Relaxed structures from a DFT study of these cases:
- MoO2Cl2 adsorbed on a full inhibitor layer of trimethoxy(propyl)silane (bound by Si(nPr)(OMe)3 → SiC5H13O2* + CH2O* + ½ H2; 2.0 per nm²) on bare Mo(110)
- the reaction MoO2Cl2 → MoO2Cl2* (between the inhibitors) at a full inhibitor layer of trimethoxy(propyl)silane (bound by Si(nPr)(OMe)3 → SiC5H13O2* + CH2O* + ½ H2; 2.0 per nm²) on bare Mo(110)
- the reaction Mo-[C5H13O2Si]* + MoO2Cl2 → Mo-MoOCl2(O[C5H13O2Si])* at a full inhibitor layer of trimethoxy(propyl)silane (bound by Si(nPr)(OMe)3 → SiC5H13O2* + CH2O* + ½ H2; 2.0 per nm²) on bare Mo(110)
- the reaction MoO2Cl2 → MoO2Cl* + Cl* at a full inhibitor layer of trimethoxy(propyl)silane (bound by Si(nPr)(OMe)3 → SiC5H13O2* + CH2O* + ½ H2; 2.0 per nm²) on bare Mo(110)
- MoO2Cl2 adsorbed on a full inhibitor layer of trimethoxy(propyl)silane (bound by Si(nPr)(OMe)3 → SiC5H13O2* + CH2O* + ½ H2; 2.0 per nm²), less one molecule per cell, on bare Mo(110)
- the reaction MoO2Cl2 → MoO2Cl* + Cl* at a full inhibitor layer of trimethoxy(propyl)silane (bound by Si(nPr)(OMe)3 → SiC5H13O2* + CH2O* + ½ H2; 2.0 per nm²), less one molecule per cell, on bare Mo(110)

They can include metastable forms and reference structures, such as a clean host or a free molecule. Learned potentials proposed many of the starting structures, and made any amorphous part.

A slab (C18Cl2H45Mo89O11Si3), relaxed in r2SCAN+rVV10 with the first 44 atoms held:
168
Lattice="12.9631 0 0 -6.1003 11.8623 0 0 0 27.5" pbc="T T F"
Mo 6.482 0 6
Mo 9.15 0.539 6
Mo 11.819 1.078 6
Mo 1.525 1.618 6
Mo 4.194 2.157 6
Mo 6.863 2.696 6
Mo 9.532 3.235 6
Mo -0.762 3.774 6
Mo 1.906 4.314 6
Mo 4.575 4.853 6
Mo 7.244 5.392 6
Mo -3.05 5.931 6
Mo -0.381 6.47 6
Mo 2.288 7.01 6
Mo 4.957 7.549 6
Mo 7.625 8.088 6
Mo -2.669 8.627 6
Mo 0 9.166 6
Mo 2.669 9.706 6
Mo 5.338 10.245 6
Mo -4.957 10.784 6
Mo -2.288 11.323 6
Mo 0 0 8.223
Mo 2.669 0.539 8.223
Mo 5.338 1.078 8.223
Mo 8.007 1.618 8.223
Mo 10.676 2.157 8.223
Mo 0.381 2.696 8.223
Mo 3.05 3.235 8.223
Mo 5.719 3.774 8.223
Mo 8.388 4.314 8.223
Mo -1.906 4.853 8.223
Mo 0.763 5.392 8.223
Mo 3.431 5.931 8.223
Mo 6.1 6.47 8.223
Mo 8.769 7.01 8.223
Mo -1.525 7.549 8.223
Mo 1.144 8.088 8.223
Mo 3.813 8.627 8.223
Mo 6.482 9.166 8.223
Mo -3.813 9.706 8.223
Mo -1.144 10.245 8.223
Mo 1.525 10.784 8.223
Mo 4.194 11.323 8.223
Mo 11.8 1.092 10.439
Mo 4.2 2.176 10.436
Mo 1.918 4.323 10.441
Mo 7.221 5.4 10.439
Mo -0.392 6.484 10.379
Mo 2.292 7.001 10.441
Mo 4.965 7.533 10.437
Mo 2.654 9.708 10.388
Mo -4.963 10.783 10.446
Mo -2.282 11.304 10.43
Mo 6.496 0.008 10.45
Mo 9.154 0.544 10.513
Mo 1.505 1.615 10.484
Mo 6.884 2.708 10.472
Mo 9.534 3.212 10.483
Mo -0.765 3.756 10.483
Mo 4.588 4.859 10.488
Mo 9.902 5.931 10.472
Mo 7.636 8.098 10.506
Mo -2.666 8.634 10.459
Mo 0.008 9.186 10.457
Mo 5.33 10.24 10.459
Mo 5.319 1.135 12.505
Mo 0.714 5.434 12.535
Mo 3.802 8.599 12.53
Mo 3.063 3.267 12.634
Mo 8.44 4.272 12.609
Mo -1.849 4.846 12.616
Mo 6.086 6.464 12.644
Mo 8.817 6.963 12.622
Mo -1.512 7.582 12.581
Mo 1.076 8.094 12.579
Mo 4.106 11.24 12.602
Mo 6.768 11.818 12.612
Mo 2.747 0.622 12.686
Mo 0.509 2.744 12.673
Mo 5.824 3.807 12.749
Mo 3.469 5.957 12.663
Mo 6.455 9.089 12.691
Mo -3.857 9.867 12.688
Mo -1.229 10.192 12.675
Mo 1.499 10.754 12.685
Mo 8.054 1.615 12.771
Mo 10.71 2.094 12.809
O -0.381 1.498 14.015
O 7.467 10.366 13.976
O -2.727 7.514 14.241
C 1.56 4.347 14.274
O 2.961 4.578 14.273
O 0.2 10.591 14.337
C -2.483 8.915 14.364
H 1.06 5.361 14.493
C 1.094 9.532 14.468
O 6.138 7.801 14.637
H 0.571 8.539 14.603
Mo 1.266 0.365 14.717
H -3.421 9.399 14.725
Si 5.925 1.75 14.848
Si 9.611 4.095 14.86
O -1.869 4.94 14.875
Si 4.499 8.448 14.918
O 7.619 1.446 14.989
O 10.228 2.497 15.006
O 5.844 3.456 14.956
H 1.274 3.706 15.112
H -1.784 9.129 15.18
H 8.048 7.36 15.298
H 1.809 9.683 15.278
H -0.557 6.427 15.384
H 9.07 0.069 15.478
C 7.131 7.8 15.692
O 4.72 9.925 15.672
H 5.465 5.254 15.829
H 3.798 6.288 15.759
C 8.22 0.569 15.947
H 7.705 4.933 15.941
C -1.145 5.651 15.877
H 1.724 7.541 16.04
H 7.328 8.822 16.015
H 11.222 1.05 16.082
C 11.01 2.116 16.147
C 5.33 4.202 16.064
H 4.031 1.192 16.231
H -1.006 2.653 16.17
H 4.269 3.99 16.203
C 3.842 7.265 16.246
H -0.895 11.792 16.199
H 1.397 11.685 16.281
C 5.102 1.011 16.354
Cl 1.533 2.031 16.433
C 8.568 4.447 16.402
H -0.476 4.966 16.406
H 6.766 7.193 16.523
Cl -3.991 10.834 16.47
H -1.828 6.126 16.576
H 8.192 3.46 16.709
H 8.565 1.15 16.804
C 2.461 7.523 16.848
H 5.892 3.952 16.964
C 5.008 10.177 17.041
H 10.437 2.326 17.053
H 4.574 7.165 17.06
H 6.008 10.611 17.131
H 2.419 8.508 17.329
H 2.063 5.457 17.365
H 9.329 6.241 17.355
H 4.277 10.888 17.437
C 8.952 5.256 17.647
H 4.964 9.268 17.647
C 5.518 1.377 17.788
C 2.061 6.44 17.845
H 6.59 1.593 17.863
H 5.003 2.293 18.087
H -2.073 4.364 18.113
H 8.03 5.46 18.206
H 1.062 6.615 18.253
H -0.408 11.206 18.522
C 9.93 4.569 18.589
H 4.087 0.045 18.705
H 2.761 6.397 18.683
C 5.155 0.264 18.765
H 9.524 3.614 18.934
H 10.123 5.183 19.471
H 5.397 0.536 19.795

A slab (C18H45Mo88O9Si3), relaxed in r2SCAN+rVV10 with the first 44 atoms held:
163
Lattice="12.9631 0 0 -6.1003 11.8623 0 0 0 27.5" pbc="T T F"
Mo 6.482 0 6
Mo 9.15 0.539 6
Mo 11.819 1.078 6
Mo 1.525 1.618 6
Mo 4.194 2.157 6
Mo 6.863 2.696 6
Mo 9.532 3.235 6
Mo -0.762 3.774 6
Mo 1.906 4.314 6
Mo 4.575 4.853 6
Mo 7.244 5.392 6
Mo -3.05 5.931 6
Mo -0.381 6.47 6
Mo 2.288 7.01 6
Mo 4.957 7.549 6
Mo 7.625 8.088 6
Mo -2.669 8.627 6
Mo 0 9.166 6
Mo 2.669 9.706 6
Mo 5.338 10.245 6
Mo -4.957 10.784 6
Mo -2.288 11.323 6
Mo 0 0 8.223
Mo 2.669 0.539 8.223
Mo 5.338 1.078 8.223
Mo 8.007 1.618 8.223
Mo 10.676 2.157 8.223
Mo 0.381 2.696 8.223
Mo 3.05 3.235 8.223
Mo 5.719 3.774 8.223
Mo 8.388 4.314 8.223
Mo -1.906 4.853 8.223
Mo 0.763 5.392 8.223
Mo 3.431 5.931 8.223
Mo 6.1 6.47 8.223
Mo 8.769 7.01 8.223
Mo -1.525 7.549 8.223
Mo 1.144 8.088 8.223
Mo 3.813 8.627 8.223
Mo 6.482 9.166 8.223
Mo -3.813 9.706 8.223
Mo -1.144 10.245 8.223
Mo 1.525 10.784 8.223
Mo 4.194 11.323 8.223
Mo 9.156 0.571 10.414
Mo 4.198 2.163 10.423
Mo 1.913 4.311 10.449
Mo 7.209 5.405 10.426
Mo -0.369 6.495 10.41
Mo -4.983 10.79 10.441
Mo -2.299 11.314 10.435
Mo 11.813 1.067 10.48
Mo 1.51 1.606 10.46
Mo 6.862 2.692 10.478
Mo 9.535 3.217 10.473
Mo -0.765 3.759 10.46
Mo 4.565 4.844 10.468
Mo 9.907 5.933 10.466
Mo 2.293 6.997 10.456
Mo 4.937 7.556 10.459
Mo 7.638 8.084 10.46
Mo -2.67 8.631 10.462
Mo -0.01 9.179 10.465
Mo 2.659 9.694 10.491
Mo 5.351 10.248 10.464
Mo 0.407 11.847 10.457
Mo 5.259 1.058 12.547
Mo 0.724 5.439 12.545
Mo 2.692 0.543 12.587
Mo 0.453 2.724 12.62
Mo 3.039 3.208 12.615
Mo 8.419 4.334 12.612
Mo -1.863 4.874 12.613
Mo 6.104 6.439 12.556
Mo -1.543 7.525 12.586
Mo 3.801 8.597 12.603
Mo 6.498 9.11 12.628
Mo -3.803 9.765 12.562
Mo 1.593 10.85 12.579
Mo 4.237 11.261 12.635
Mo 0.046 0.038 12.694
Mo 7.993 1.57 12.727
Mo 10.651 2.131 12.682
Mo 5.782 3.807 12.682
Mo 3.469 5.92 12.657
Mo 8.768 6.957 12.669
Mo 1.128 8.065 12.739
Mo -1.188 10.201 12.749
O 0.501 9.844 14.061
C 1.506 4.204 14.306
O 2.907 4.474 14.266
O -2.821 7.62 14.252
C -2.602 9.027 14.355
H 0.986 5.197 14.552
H 6.901 8.419 14.631
H -3.61 9.505 14.608
Si 5.881 1.835 14.818
Si 9.634 3.988 14.819
C 1.027 8.738 14.81
Si 5.387 10.609 14.803
O 10.448 2.465 14.905
O 5.705 3.537 14.851
O -1.891 4.937 14.864
O 6.733 11.724 14.879
O 7.59 1.635 14.972
H 1.266 3.57 15.168
H -1.978 9.262 15.227
H -0.501 2.329 15.329
H -0.718 6.507 15.433
H 5.076 7.23 15.387
C 6.287 9.008 15.369
H 1.916 9.055 15.357
H 0.254 8.327 15.463
H -4.354 11.246 15.635
H 9.193 0.582 15.677
H 6.24 5.301 15.718
H 3.17 1.434 15.815
H 4.504 4.89 15.821
H 1.552 11.595 15.832
C 8.145 0.706 15.911
H 1.176 1.036 15.909
C 11.506 2.291 15.854
C 5.521 4.501 15.881
C -1.377 5.771 15.892
C -5.234 11.853 15.874
H 7.076 9.368 16.046
C 5.393 7.997 16.104
O 4.525 10.961 16.197
H 11.391 1.316 16.319
H 7.832 3.744 16.365
H -2.185 6.292 16.41
H 4.466 8.47 16.444
C 5.198 1.306 16.497
C 8.79 4.254 16.485
H 8.543 5.325 16.503
H 5.278 0.213 16.562
H -1.486 3.075 16.61
H -0.803 5.167 16.603
C 3.745 1.727 16.701
H 3.673 2.818 16.744
H 8.026 1.098 16.925
H 5.697 4.047 16.859
H -5.627 11.563 16.851
H 7.044 6.898 16.984
H 5.827 1.706 17.305
C 6.101 7.356 17.292
C 4.85 10.802 17.558
H 5.743 10.19 17.717
H 9.621 2.772 17.827
C 9.38 3.84 17.836
H 5.488 6.585 17.766
H 3.106 0.034 17.898
C 3.128 1.126 17.959
H 10.32 4.366 18.028
H 5.021 11.781 18.024
H 2.105 1.476 18.122
H 6.34 8.101 18.056
H 4.015 10.321 18.077
H 3.713 1.392 18.843
H 7.48 3.555 18.843
C 8.406 4.121 18.977
H 8.14 5.181 19.008
H 8.827 3.85 19.948

A slab (C18Cl2H45Mo89O11Si3), relaxed in r2SCAN+rVV10 with the first 44 atoms held:
168
Lattice="12.9631 0 0 -6.1003 11.8623 0 0 0 27.5" pbc="T T F"
Mo 6.482 0 6
Mo 9.15 0.539 6
Mo 11.819 1.078 6
Mo 1.525 1.618 6
Mo 4.194 2.157 6
Mo 6.863 2.696 6
Mo 9.532 3.235 6
Mo -0.762 3.774 6
Mo 1.906 4.314 6
Mo 4.575 4.853 6
Mo 7.244 5.392 6
Mo -3.05 5.931 6
Mo -0.381 6.47 6
Mo 2.288 7.01 6
Mo 4.957 7.549 6
Mo 7.625 8.088 6
Mo -2.669 8.627 6
Mo 0 9.166 6
Mo 2.669 9.706 6
Mo 5.338 10.245 6
Mo -4.957 10.784 6
Mo -2.288 11.323 6
Mo 0 0 8.223
Mo 2.669 0.539 8.223
Mo 5.338 1.078 8.223
Mo 8.007 1.618 8.223
Mo 10.676 2.157 8.223
Mo 0.381 2.696 8.223
Mo 3.05 3.235 8.223
Mo 5.719 3.774 8.223
Mo 8.388 4.314 8.223
Mo -1.906 4.853 8.223
Mo 0.763 5.392 8.223
Mo 3.431 5.931 8.223
Mo 6.1 6.47 8.223
Mo 8.769 7.01 8.223
Mo -1.525 7.549 8.223
Mo 1.144 8.088 8.223
Mo 3.813 8.627 8.223
Mo 6.482 9.166 8.223
Mo -3.813 9.706 8.223
Mo -1.144 10.245 8.223
Mo 1.525 10.784 8.223
Mo 4.194 11.323 8.223
Mo 9.167 0.567 10.442
Mo 1.502 1.604 10.448
Mo 4.202 2.162 10.42
Mo 7.214 5.393 10.432
Mo -0.356 6.485 10.437
Mo 7.635 8.072 10.445
Mo -2.659 8.628 10.445
Mo -0.004 9.19 10.435
Mo -4.991 10.791 10.421
Mo -2.302 11.33 10.421
Mo 11.802 1.067 10.458
Mo 6.864 2.692 10.474
Mo 9.536 3.223 10.472
Mo -0.767 3.749 10.452
Mo 1.927 4.327 10.483
Mo 4.574 4.837 10.481
Mo 9.908 5.932 10.462
Mo 2.311 7.011 10.5
Mo 4.953 7.529 10.463
Mo 2.671 9.708 10.475
Mo 5.33 10.245 10.473
Mo 0.41 11.856 10.468
Mo -3.779 9.764 12.515
Mo 1.568 10.858 12.537
Mo 2.698 0.531 12.557
Mo 5.301 1.062 12.559
Mo 0.445 2.699 12.589
Mo 3.031 3.185 12.604
Mo 8.394 4.326 12.6
Mo -1.853 4.89 12.608
Mo 0.688 5.418 12.608
Mo 6.099 6.429 12.565
Mo -1.554 7.549 12.559
Mo 6.576 9.096 12.608
Mo 8.013 1.599 12.728
Mo 10.667 2.157 12.7
Mo 5.766 3.802 12.711
Mo 8.784 6.965 12.655
Mo 1.195 8.143 12.678
Mo 3.888 8.616 12.723
Mo -1.207 10.198 12.715
Mo 4.248 11.304 12.664
Mo 6.835 11.835 12.715
Mo 3.446 5.932 12.808
O 1.762 6.661 13.925
O 0.436 9.808 13.999
O -2.818 7.658 14.245
O 2.954 4.254 14.3
C -2.594 9.065 14.343
C 1.565 3.894 14.378
H 7.339 8.654 14.456
O 4.037 9.628 14.518
H -3.589 9.56 14.578
Si 6.058 1.778 14.844
Si 9.629 4.093 14.813
H 1.004 4.766 14.766
O -1.907 5.043 14.837
O -5.918 11.714 14.805
O 7.789 1.655 14.944
O 10.468 2.579 14.884
O 5.803 3.474 14.928
Si 5.581 10.524 14.905
H 2.046 0.669 15.019
H 1.435 3.117 15.141
Mo 2.684 8.172 15.146
C 0.744 9.099 15.212
H -1.982 9.303 15.222
H -0.012 8.314 15.35
C 6.667 9.007 15.304
H 9.475 0.639 15.536
H -0.463 6.337 15.487
H 6.644 6.871 15.522
C 1.291 0.137 15.617
H -0.635 3.126 15.623
H 5.058 7.573 15.592
H 1.897 11.538 15.606
H 11.91 1.394 15.705
H 5.022 5.223 15.651
C 8.423 0.665 15.782
C 11.538 2.402 15.825
C -1.307 5.781 15.897
C 6.093 7.734 15.928
C 5.207 4.214 16.007
H 7.452 9.405 15.961
H 0.695 9.799 16.049
H -4.352 11.091 16.022
H 3.785 0.08 16.092
H 4.254 3.777 16.294
H 7.738 4.033 16.262
H -2.026 6.479 16.328
O 5.02 11.198 16.301
C 8.738 4.436 16.43
H 8.607 5.529 16.43
H 1.005 0.789 16.451
C 5.567 1.129 16.55
H 3.49 1.746 16.534
Cl 2.593 6.317 16.593
H 6.112 0.195 16.721
H -0.935 5.099 16.665
C 4.089 0.865 16.789
H 8.291 0.935 16.832
H 11.16 2.545 16.838
H 5.888 4.238 16.859
Cl 2.918 9.356 17.216
H 5.962 1.843 17.289
C 6.137 7.702 17.446
H 6.588 10.714 17.598
C 5.65 11.277 17.557
H 11.965 0.459 17.809
H 9.326 2.878 17.809
C 9.24 3.969 17.8
H 5.773 6.743 17.821
H 7.161 7.843 17.806
H 5.503 8.479 17.874
H 10.243 4.36 17.999
C 3.791 0.435 18.22
H 4.973 10.867 18.31
H 2.73 0.213 18.366
H -1.739 11.403 18.482
H 7.307 3.973 18.785
H 4.067 1.22 18.928
C 8.303 4.402 18.923
H 8.192 5.489 18.941
H 8.671 4.083 19.9

A slab (C18Cl2H45Mo89O11Si3, net moment 1.3 μB), relaxed in r2SCAN+rVV10 with the first 44 atoms held:
168
Lattice="12.9631 0 0 -6.1003 11.8623 0 0 0 27.5" pbc="T T F"
Mo 6.482 0 6
Mo 9.15 0.539 6
Mo 11.819 1.078 6
Mo 1.525 1.618 6
Mo 4.194 2.157 6
Mo 6.863 2.696 6
Mo 9.532 3.235 6
Mo -0.762 3.774 6
Mo 1.906 4.314 6
Mo 4.575 4.853 6
Mo 7.244 5.392 6
Mo -3.05 5.931 6
Mo -0.381 6.47 6
Mo 2.288 7.01 6
Mo 4.957 7.549 6
Mo 7.625 8.088 6
Mo -2.669 8.627 6
Mo 0 9.166 6
Mo 2.669 9.706 6
Mo 5.338 10.245 6
Mo -4.957 10.784 6
Mo -2.288 11.323 6
Mo 0 0 8.223
Mo 2.669 0.539 8.223
Mo 5.338 1.078 8.223
Mo 8.007 1.618 8.223
Mo 10.676 2.157 8.223
Mo 0.381 2.696 8.223
Mo 3.05 3.235 8.223
Mo 5.719 3.774 8.223
Mo 8.388 4.314 8.223
Mo -1.906 4.853 8.223
Mo 0.763 5.392 8.223
Mo 3.431 5.931 8.223
Mo 6.1 6.47 8.223
Mo 8.769 7.01 8.223
Mo -1.525 7.549 8.223
Mo 1.144 8.088 8.223
Mo 3.813 8.627 8.223
Mo 6.482 9.166 8.223
Mo -3.813 9.706 8.223
Mo -1.144 10.245 8.223
Mo 1.525 10.784 8.223
Mo 4.194 11.323 8.223
Mo 9.17 0.566 10.446
Mo 4.201 2.163 10.422
Mo 7.214 5.394 10.432
Mo -0.357 6.483 10.435
Mo 7.637 8.072 10.446
Mo -2.66 8.63 10.445
Mo -0.002 9.192 10.433
Mo -4.992 10.792 10.423
Mo -2.301 11.331 10.422
Mo 11.803 1.069 10.454
Mo 1.502 1.604 10.45
Mo 6.864 2.691 10.474
Mo 9.535 3.221 10.472
Mo -0.766 3.749 10.452
Mo 1.927 4.327 10.483
Mo 4.574 4.837 10.481
Mo 9.908 5.932 10.462
Mo 2.312 7.009 10.496
Mo 4.954 7.53 10.465
Mo 2.671 9.71 10.476
Mo 5.329 10.247 10.472
Mo 0.409 11.855 10.472
Mo -3.776 9.767 12.517
Mo 1.561 10.852 12.543
Mo 2.7 0.533 12.558
Mo 5.302 1.065 12.564
Mo 0.444 2.697 12.587
Mo 3.029 3.186 12.61
Mo 8.393 4.325 12.598
Mo -1.855 4.89 12.607
Mo 0.688 5.418 12.607
Mo 6.103 6.43 12.566
Mo -1.55 7.547 12.555
Mo 6.576 9.096 12.613
Mo 8.008 1.597 12.732
Mo 10.664 2.155 12.701
Mo 5.763 3.805 12.713
Mo 8.785 6.966 12.652
Mo 1.183 8.136 12.661
Mo 3.891 8.622 12.717
Mo -1.201 10.193 12.72
Mo 4.248 11.303 12.672
Mo 6.824 11.827 12.719
Mo 3.449 5.947 12.799
O 1.778 6.654 13.896
O 0.454 9.79 14
O -2.817 7.659 14.236
O 2.956 4.256 14.301
C -2.589 9.066 14.344
C 1.567 3.898 14.373
O 4.021 9.792 14.432
H 7.33 8.655 14.456
H -3.583 9.559 14.586
Si 9.625 4.098 14.812
H 1.005 4.772 14.757
O -1.915 5.053 14.83
O -5.903 11.727 14.804
O 7.784 1.663 14.948
Si 6.052 1.786 14.85
O 10.47 2.587 14.883
O 5.785 3.481 14.936
Si 5.581 10.545 14.892
H 2.07 0.669 15.002
H 1.431 3.126 15.14
Mo 2.705 8.127 15.191
C 0.78 9.111 15.23
H -1.974 9.294 15.223
C 6.647 9.015 15.293
H -0.003 8.367 15.418
H -0.483 6.37 15.465
H 6.554 6.873 15.455
C 1.316 0.138 15.604
H 9.48 0.675 15.554
H -0.635 3.158 15.61
H 1.92 11.549 15.612
H 11.937 1.42 15.688
H 4.956 5.213 15.66
H 5.003 7.628 15.654
C 8.426 0.684 15.792
C 11.551 2.422 15.816
C -1.311 5.799 15.885
C 6.066 7.745 15.92
C 5.178 4.211 16.018
H 7.428 9.412 15.955
H 0.784 9.844 16.04
H -4.329 11.086 16
H 3.806 0.051 16.089
H 4.242 3.747 16.32
H 7.731 4.052 16.264
H -2.036 6.482 16.328
O 5.029 11.23 16.286
H 1.044 0.788 16.445
C 8.736 4.445 16.429
H 8.614 5.539 16.432
H 3.48 1.71 16.537
C 5.567 1.13 16.556
H -0.913 5.122 16.644
H 6.127 0.205 16.726
Cl 2.306 6.286 16.657
C 4.094 0.839 16.791
H 8.282 0.953 16.84
H 11.179 2.556 16.832
H 5.87 4.259 16.861
Cl 3.044 9.28 17.239
H 5.948 1.849 17.297
C 6.212 7.672 17.429
C 5.671 11.311 17.535
H 6.606 10.74 17.571
H 7.266 7.744 17.717
H 11.999 0.492 17.78
H 9.326 2.878 17.796
C 9.243 3.969 17.795
H 5.818 6.728 17.811
H 5.658 8.475 17.915
H 10.248 4.356 17.989
C 3.798 0.397 18.219
H 4.999 10.91 18.297
H 2.742 0.156 18.359
H -1.717 11.374 18.479
H 7.313 3.977 18.787
H 4.057 1.184 18.932
C 8.313 4.398 18.924
H 8.209 5.485 18.953
H 8.683 4.068 19.897

A slab (C12Cl2H30Mo89O8Si2), relaxed in r2SCAN+rVV10 with the first 44 atoms held:
143
Lattice="12.9631 0 0 -6.1003 11.8623 0 0 0 27.5" pbc="T T F"
Mo 6.482 0 6
Mo 9.15 0.539 6
Mo 11.819 1.078 6
Mo 1.525 1.618 6
Mo 4.194 2.157 6
Mo 6.863 2.696 6
Mo 9.532 3.235 6
Mo -0.762 3.774 6
Mo 1.906 4.314 6
Mo 4.575 4.853 6
Mo 7.244 5.392 6
Mo -3.05 5.931 6
Mo -0.381 6.47 6
Mo 2.288 7.01 6
Mo 4.957 7.549 6
Mo 7.625 8.088 6
Mo -2.669 8.627 6
Mo 0 9.166 6
Mo 2.669 9.706 6
Mo 5.338 10.245 6
Mo -4.957 10.784 6
Mo -2.288 11.323 6
Mo 0 0 8.223
Mo 2.669 0.539 8.223
Mo 5.338 1.078 8.223
Mo 8.007 1.618 8.223
Mo 10.676 2.157 8.223
Mo 0.381 2.696 8.223
Mo 3.05 3.235 8.223
Mo 5.719 3.774 8.223
Mo 8.388 4.314 8.223
Mo -1.906 4.853 8.223
Mo 0.763 5.392 8.223
Mo 3.431 5.931 8.223
Mo 6.1 6.47 8.223
Mo 8.769 7.01 8.223
Mo -1.525 7.549 8.223
Mo 1.144 8.088 8.223
Mo 3.813 8.627 8.223
Mo 6.482 9.166 8.223
Mo -3.813 9.706 8.223
Mo -1.144 10.245 8.223
Mo 1.525 10.784 8.223
Mo 4.194 11.323 8.223
Mo 4.194 2.17 10.417
Mo 7.208 5.395 10.434
Mo -0.404 6.487 10.407
Mo 7.67 8.081 10.414
Mo -2.657 8.645 10.447
Mo 0.415 11.856 10.437
Mo 9.142 0.552 10.48
Mo 11.816 1.068 10.468
Mo 1.517 1.618 10.455
Mo 6.873 2.711 10.465
Mo 9.538 3.22 10.484
Mo -0.763 3.757 10.467
Mo 1.905 4.324 10.455
Mo 4.564 4.849 10.477
Mo 9.908 5.918 10.45
Mo 2.297 7.013 10.469
Mo 4.952 7.544 10.455
Mo 0.017 9.19 10.469
Mo 2.705 9.709 10.485
Mo 5.328 10.248 10.462
Mo -4.947 10.787 10.481
Mo -2.302 11.31 10.458
Mo 5.315 1.119 12.469
Mo -1.544 7.61 12.543
Mo 0.104 0.031 12.64
Mo 2.736 0.613 12.619
Mo 0.423 2.708 12.63
Mo 3.045 3.212 12.598
Mo 8.409 4.285 12.615
Mo 0.701 5.429 12.558
Mo 6.123 6.437 12.554
Mo 8.769 7.02 12.556
Mo 1.074 8.081 12.578
Mo 6.474 9.102 12.554
Mo 10.695 2.151 12.68
Mo 5.779 3.808 12.719
Mo -1.884 4.933 12.652
Mo 3.468 5.917 12.665
Mo 3.855 8.538 12.719
Mo -3.813 9.717 12.699
Mo -1.191 10.212 12.665
Mo 1.526 10.809 12.675
Mo 4.218 11.331 12.721
Mo 7.998 1.621 12.753
O 7.455 10.335 13.958
O 2.853 4.453 14.246
C 1.45 4.176 14.304
O 0.189 10.543 14.337
C 1.155 9.549 14.449
H 0.931 5.143 14.609
H 0.716 8.517 14.614
Mo 5.527 9.686 14.738
O 4.535 11.206 14.735
Si 5.854 1.801 14.793
Si 9.628 3.993 14.821
O 10.433 2.458 14.884
O 5.71 3.501 14.927
O -1.861 4.93 14.886
O 7.531 1.538 15.035
H 3.216 0.447 15.074
H 1.22 3.483 15.124
Cl 3.853 8.01 15.207
H 1.876 9.746 15.244
H -2.26 6.92 15.374
H 11.891 1.219 15.625
H -0.583 6.371 15.577
H 5.136 5.295 15.745
C -1.629 6.081 15.696
H 9.107 0.479 15.813
H 2.99 1.996 15.872
C 11.359 2.119 15.928
C 3.398 0.989 16.023
C 5.176 4.245 16.031
C 8.087 0.731 16.084
H -0.901 2.942 16.083
H 7.37 5.72 16.095
C 4.912 1.051 16.244
H 1.405 11.678 16.202
H 4.168 3.904 16.264
H 5.288 0.031 16.376
C 8.879 4.244 16.531
H 8.88 6.423 16.545
Cl 6.814 8.816 16.511
H 8.147 3.443 16.679
H -1.831 5.846 16.743
C 8.208 5.595 16.784
H 1.573 0.215 16.908
H 10.809 1.923 16.851
H 5.831 4.121 16.894
H 8.069 1.293 17.022
C 2.642 0.269 17.129
H 5.138 1.597 17.17
H -3.099 11.105 17.236
H 9.672 4.071 17.274
H 2.771 0.774 18.089
C 7.744 5.746 18.227
H 7.214 6.688 18.373
H 7.077 4.93 18.519
H 8.595 5.724 18.913
